Relaxed structures: C2/m Ni3Sn4(100) on F-43m ZnS(100)

4 cells of Ni3Sn4(100) on 6 of ZnS(100), with [001] along [001]; the film is strained by +3.3% and −0.3% in the plane and −1.1% along its normal. The learned potential PET-MAD placed the film on the substrate, for up to three pairs of terminations. DFT then relaxed up to 6 Å on each side of the interface, with the rest of the substrate held and the rest of the film rigid, and the same atoms of each slab alone.

The strained slab of C2/m Ni3Sn4(100) alone (24 Ni and 32 Sn atoms), relaxed in r2SCAN+rVV10:
56
Lattice="3.7975 3.7975 0 -11.3925 11.3925 0 0 0 24" pbc="T T F"
Ni 2.621 4.452 6.82
Ni -0.227 7.301 6.82
Ni -3.075 10.149 6.82
Ni -5.923 12.997 6.82
Sn -1.678 3.001 7.393
Sn -4.526 5.85 7.393
Sn -7.374 8.698 7.393
Sn -10.222 11.546 7.393
Sn 1.305 3.136 8.4
Sn -1.543 5.984 8.4
Sn -4.391 8.832 8.4
Sn -7.239 11.68 8.4
Ni -0.579 1.252 9.19
Ni -3.427 4.1 9.19
Ni -6.275 6.948 9.19
Ni -9.123 9.796 9.19
Ni -0.888 3.79 9.772
Ni -3.736 6.638 9.772
Ni -6.585 9.486 9.772
Ni -9.433 12.334 9.772
Sn 0.952 5.63 10.309
Sn -1.896 8.479 10.309
Sn -4.744 11.327 10.309
Sn -7.593 14.175 10.309
Sn 0.289 2.119 11.489
Sn -2.559 4.967 11.489
Sn -5.407 7.815 11.489
Sn -8.255 10.664 11.489
Ni -0.136 4.542 12.295
Ni -2.984 7.391 12.295
Ni -5.832 10.239 12.295
Ni -8.68 13.087 12.295
Sn 2.286 4.117 13.151
Sn -0.562 6.966 13.151
Sn -3.411 9.814 13.151
Sn -6.259 12.662 13.151
Sn -1.2 3.481 14.332
Sn -4.048 6.329 14.332
Sn -6.896 9.177 14.332
Sn -9.744 12.025 14.332
Ni 0.654 5.335 14.768
Ni -2.195 8.183 14.768
Ni -5.043 11.031 14.768
Ni -7.891 13.879 14.768
Ni -0.594 1.238 15.46
Ni -3.442 4.087 15.46
Ni -6.29 6.935 15.46
Ni -9.138 9.783 15.46
Sn 1.276 3.104 16.263
Sn -1.572 5.952 16.263
Sn -4.42 8.801 16.263
Sn -7.269 11.649 16.263
Sn 1.452 6.131 17.168
Sn -1.396 8.979 17.168
Sn -4.244 11.828 17.168
Sn -7.092 14.676 17.168

The interface (24 Ni, 42 S, 32 Sn and 42 Zn atoms), relaxed in r2SCAN+rVV10:
140
Lattice="3.7975 3.7975 0 -11.3925 11.3925 0 0 0 43.2" pbc="T T F"
S -0.004 1.899 6.594
S -3.802 5.696 6.594
S -7.599 9.494 6.594
Zn -0.004 0.452 8.203
Zn -0.002 3.349 8.201
Zn -3.801 4.25 8.203
Zn -3.8 7.146 8.201
Zn -7.599 8.047 8.203
Zn -7.597 10.944 8.201
S -1.901 3.8 9.465
S 1.893 3.801 9.467
S -5.699 7.598 9.465
S -1.905 7.598 9.467
S -9.496 11.395 9.465
S -5.702 11.396 9.467
Zn -1.876 5.699 10.819
Zn 1.87 5.699 10.821
Zn -5.673 9.497 10.819
Zn -1.927 9.497 10.821
Zn -9.471 13.294 10.819
Zn -5.725 13.294 10.821
S -0.003 1.899 12.147
S -3.8 5.696 12.147
S -7.598 9.494 12.147
S -0.003 5.697 12.176
S -3.8 9.494 12.176
S -7.598 13.292 12.176
Zn 0 0 13.502
Zn -3.797 3.797 13.502
Zn 0 3.797 13.502
Zn -7.595 7.595 13.502
Zn -3.797 7.595 13.502
Zn -7.595 11.393 13.502
S -1.899 3.798 14.845
S 1.899 3.797 14.845
S -5.696 7.595 14.845
S -1.899 7.595 14.845
S -9.494 11.393 14.845
S -5.696 11.393 14.845
Zn -1.899 1.899 16.187
Zn 1.899 1.899 16.187
Zn -5.696 5.696 16.187
Zn -1.899 5.696 16.187
Zn -9.494 9.494 16.187
Zn -5.696 9.494 16.187
S 0 1.899 17.53
S -3.797 5.696 17.53
S 0 5.696 17.53
S -7.595 9.494 17.53
S -3.797 9.494 17.53
S -7.595 13.291 17.53
Zn 0 0 18.872
Zn -3.797 3.797 18.872
Zn 0 3.797 18.872
Zn -7.595 7.595 18.872
Zn -3.797 7.595 18.872
Zn -7.595 11.393 18.872
S -1.896 3.807 20.151
S 1.896 3.77 20.204
S -5.71 7.641 20.22
S -1.905 7.613 20.212
S -9.481 11.376 20.215
S -5.69 11.365 20.263
Zn -1.908 1.93 21.467
Zn -5.713 5.746 21.535
Zn -1.894 5.666 21.515
Zn 1.867 1.867 21.563
Zn -9.467 9.49 21.559
Zn -5.67 9.474 21.655
S -3.796 5.679 22.814
S 0.022 5.691 22.802
S -0.077 1.902 22.863
S -7.58 13.391 22.869
S -3.746 9.416 22.98
S -7.609 9.466 23.038
Zn -7.779 11.472 24.12
Zn 0.167 3.82 24.239
Zn 2.987 3.891 24.154
Zn -0.253 7.577 24.178
Zn -3.17 7.405 24.314
Zn -7.487 7.493 24.362
S -1.966 4.233 25.312
S -5.378 7.262 25.348
S -9.527 12.451 25.515
Ni 1.688 3.228 26.049
Ni -1.557 6.371 25.982
Ni -4.444 9.002 26.174
Ni -7.564 12.286 26.381
Sn 0.898 5.787 26.732
Sn -5.134 11.417 26.718
Sn -1.991 8.723 26.814
Sn -7.361 14.729 26.954
Sn 0.207 2.482 27.963
Sn -2.642 5.203 27.984
Sn -5.563 8.015 28.112
Sn -8.269 10.738 28.105
Ni 2.158 4.321 28.525
Ni -0.728 7.067 28.459
Ni -3.662 9.905 28.473
Ni -6.415 12.78 28.555
Ni -2.013 3.01 29.225
Ni -4.905 5.788 29.249
Ni -7.746 8.566 29.294
Ni -10.512 11.56 29.342
Sn -8.68 13.412 29.75
Sn -0.126 4.878 29.813
Sn -2.976 7.692 29.798
Sn -5.792 10.552 29.864
Sn -0.846 1.311 30.948
Sn -3.687 4.126 30.94
Sn -6.543 6.945 31.011
Sn -9.41 9.826 31.003
Ni -1.242 3.728 31.775
Ni -4.091 6.576 31.775
Ni -6.939 9.424 31.775
Ni -9.787 12.272 31.775
Sn 1.179 3.303 32.63
Sn -1.669 6.151 32.63
Sn -4.517 8.999 32.63
Sn -7.365 11.847 32.63
Sn -2.307 2.666 33.812
Sn -5.155 5.514 33.812
Sn -8.003 8.362 33.812
Sn -10.851 11.21 33.812
Ni -0.453 4.52 34.248
Ni -3.301 7.368 34.248
Ni -6.15 10.216 34.248
Ni -8.998 13.064 34.248
Ni 2.097 4.221 34.94
Ni -0.751 7.069 34.94
Ni -3.599 9.917 34.94
Ni -6.447 12.765 34.94
Sn 0.169 2.289 35.742
Sn -2.679 5.138 35.742
Sn -5.527 7.986 35.742
Sn -8.375 10.834 35.742
Sn 0.345 5.316 36.648
Sn -2.503 8.165 36.648
Sn -5.351 11.013 36.648
Sn -8.199 13.861 36.648

The interface (24 Ni, 42 S, 32 Sn and 42 Zn atoms), relaxed in r2SCAN+rVV10:
140
Lattice="3.7975 3.7975 0 -11.3925 11.3925 0 0 0 43.2" pbc="T T F"
Zn 1.893 1.901 7.14
Zn -1.904 5.698 7.14
Zn -5.702 9.496 7.14
S -0.214 1.901 7.34
S -4.012 5.699 7.34
S 0.205 5.699 7.336
S -7.809 9.496 7.34
S -3.593 9.496 7.336
S -7.39 13.294 7.336
Zn -0.002 0.001 8.726
Zn -3.799 3.799 8.726
Zn -0.002 3.801 8.726
Zn -7.597 7.596 8.726
Zn -3.8 7.598 8.726
Zn -7.597 11.396 8.726
S -1.901 3.815 10.079
S 1.896 3.783 10.077
S -5.698 7.613 10.079
S -1.901 7.58 10.077
S -9.496 11.41 10.079
S -5.699 11.378 10.077
Zn -1.898 1.899 11.417
Zn 1.899 1.901 11.438
Zn -5.696 5.696 11.417
Zn -1.898 5.698 11.438
Zn -9.493 9.494 11.417
Zn -5.696 9.496 11.438
S 0 1.899 12.76
S -3.797 5.696 12.76
S 0 5.696 12.76
S -7.595 9.494 12.76
S -3.797 9.494 12.76
S -7.595 13.291 12.76
Zn 0 0 14.103
Zn -3.797 3.797 14.103
Zn 0 3.797 14.103
Zn -7.595 7.595 14.103
Zn -3.797 7.595 14.103
Zn -7.595 11.393 14.103
S -1.899 3.798 15.446
S 1.899 3.797 15.446
S -5.696 7.595 15.446
S -1.899 7.595 15.446
S -9.494 11.393 15.446
S -5.696 11.393 15.446
Zn -1.899 1.899 16.788
Zn 1.899 1.899 16.788
Zn -5.696 5.696 16.788
Zn -1.899 5.696 16.788
Zn -9.494 9.494 16.788
Zn -5.696 9.494 16.788
S 0 1.899 18.131
S -3.797 5.696 18.131
S 0 5.696 18.131
S -7.595 9.494 18.131
S -3.797 9.494 18.131
S -7.595 13.291 18.131
Zn 0.005 3.801 19.427
Zn -3.834 7.601 19.489
Zn 0.001 7.589 19.451
Zn -11.386 11.388 19.457
Zn -7.545 11.394 19.497
Zn -3.802 11.39 19.521
S -1.876 3.776 20.746
S 1.883 3.824 20.753
S -1.897 7.579 20.761
S -9.484 11.409 20.782
S -5.707 7.639 20.9
S -5.685 11.388 20.936
Zn -1.856 1.915 22.105
Zn 1.793 1.932 22.074
Zn -5.601 5.669 22.133
Zn -1.924 5.675 22.068
Zn -9.491 9.569 22.195
Zn -5.745 9.501 22.371
S -3.722 5.322 23.426
S 0.017 5.594 23.396
S -7.72 13.572 23.384
S -0.034 1.817 23.52
S -3.655 9.208 23.518
S -7.705 9.656 23.705
Zn -3.257 7.048 24.748
Zn 0.02 3.697 24.806
Zn -7.995 11.804 24.754
Sn 3.108 3.709 25.667
Sn 0.169 6.709 25.71
Sn -2.753 9.658 25.901
Sn -5.36 12.199 25.937
Ni 1.224 1.886 26.366
Ni -1.671 4.731 26.43
Ni -7.328 10.429 26.557
Ni -4.589 7.654 26.654
Ni -2.035 7.313 26.912
Ni 0.877 4.431 26.97
Ni -7.693 12.925 27.058
Ni -4.824 10.125 27.305
Sn -1.04 2.474 27.412
Sn -9.622 11.035 27.43
Sn -3.906 5.376 27.48
Sn -6.754 8.292 27.689
Sn 2.059 2.78 28.724
Sn -0.769 5.645 28.706
Sn -3.563 8.492 28.862
Sn -6.49 11.375 28.861
Ni 1.664 5.228 29.49
Ni -1.151 8.064 29.527
Ni -6.892 13.815 29.53
Ni -4.015 10.949 29.641
Sn 0.316 1.05 30.363
Sn -2.514 3.879 30.359
Sn -5.364 6.717 30.402
Sn -8.25 9.601 30.405
Sn 0.564 4.129 31.549
Sn -2.284 6.977 31.549
Sn -5.132 9.825 31.549
Sn -7.98 12.673 31.549
Ni -1.333 2.235 32.072
Ni -4.181 5.083 32.072
Ni -7.03 7.931 32.072
Ni -9.878 10.779 32.072
Ni 1.174 1.891 32.792
Ni -1.675 4.739 32.792
Ni -4.523 7.588 32.792
Ni -7.371 10.436 32.792
Sn 3.091 3.809 33.336
Sn 0.242 6.657 33.336
Sn -2.606 9.505 33.336
Sn -5.454 12.354 33.336
Sn -0.533 3.032 34.568
Sn -3.381 5.88 34.568
Sn -6.229 8.728 34.568
Sn -9.077 11.576 34.568
Ni 1.956 2.676 35.172
Ni -0.892 5.524 35.172
Ni -3.74 8.372 35.172
Ni -6.588 11.22 35.172
Sn 1.415 4.985 36.057
Sn -1.433 7.833 36.057
Sn -4.281 10.681 36.057
Sn -7.129 13.529 36.057

The strained slab of C2/m Ni3Sn4(100) alone (24 Ni and 32 Sn atoms), relaxed in r2SCAN+rVV10:
56
Lattice="3.7975 3.7975 0 -11.3925 11.3925 0 0 0 24" pbc="T T F"
Sn 2.977 3.707 6.95
Sn 0.129 6.555 6.95
Sn -2.719 9.403 6.95
Sn -5.567 12.251 6.95
Ni 1.185 1.914 7.661
Ni -1.664 4.762 7.661
Ni -4.512 7.61 7.661
Ni -7.36 10.459 7.661
Ni 0.835 4.412 8.264
Ni -2.013 7.26 8.264
Ni -4.862 10.108 8.264
Ni -7.71 12.957 8.264
Sn -1.082 2.495 8.538
Sn -3.931 5.343 8.538
Sn -6.779 8.191 8.538
Sn -9.627 11.04 8.538
Sn 2.085 2.815 9.918
Sn -0.763 5.663 9.918
Sn -3.611 8.511 9.918
Sn -6.459 11.359 9.918
Ni 1.681 5.259 10.656
Ni -1.167 8.107 10.656
Ni -4.015 10.956 10.656
Ni -6.863 13.804 10.656
Sn 0.318 1.048 11.479
Sn -2.53 3.896 11.479
Sn -5.378 6.744 11.479
Sn -8.227 9.592 11.479
Sn 0.568 4.144 12.652
Sn -2.28 6.992 12.652
Sn -5.128 9.84 12.652
Sn -7.976 12.688 12.652
Ni -1.329 2.25 13.176
Ni -4.178 5.098 13.176
Ni -7.026 7.946 13.176
Ni -9.874 10.794 13.176
Ni 1.178 1.907 13.895
Ni -1.671 4.755 13.895
Ni -4.519 7.603 13.895
Ni -7.367 10.451 13.895
Sn 3.094 3.825 14.439
Sn 0.246 6.673 14.439
Sn -2.602 9.521 14.439
Sn -5.45 12.369 14.439
Sn -0.529 3.047 15.671
Sn -3.377 5.896 15.671
Sn -6.225 8.744 15.671
Sn -9.073 11.592 15.671
Ni 1.96 2.691 16.275
Ni -0.888 5.54 16.275
Ni -3.736 8.388 16.275
Ni -6.584 11.236 16.275
Sn 1.419 5 17.161
Sn -1.429 7.848 17.161
Sn -4.277 10.696 17.161
Sn -7.125 13.544 17.161
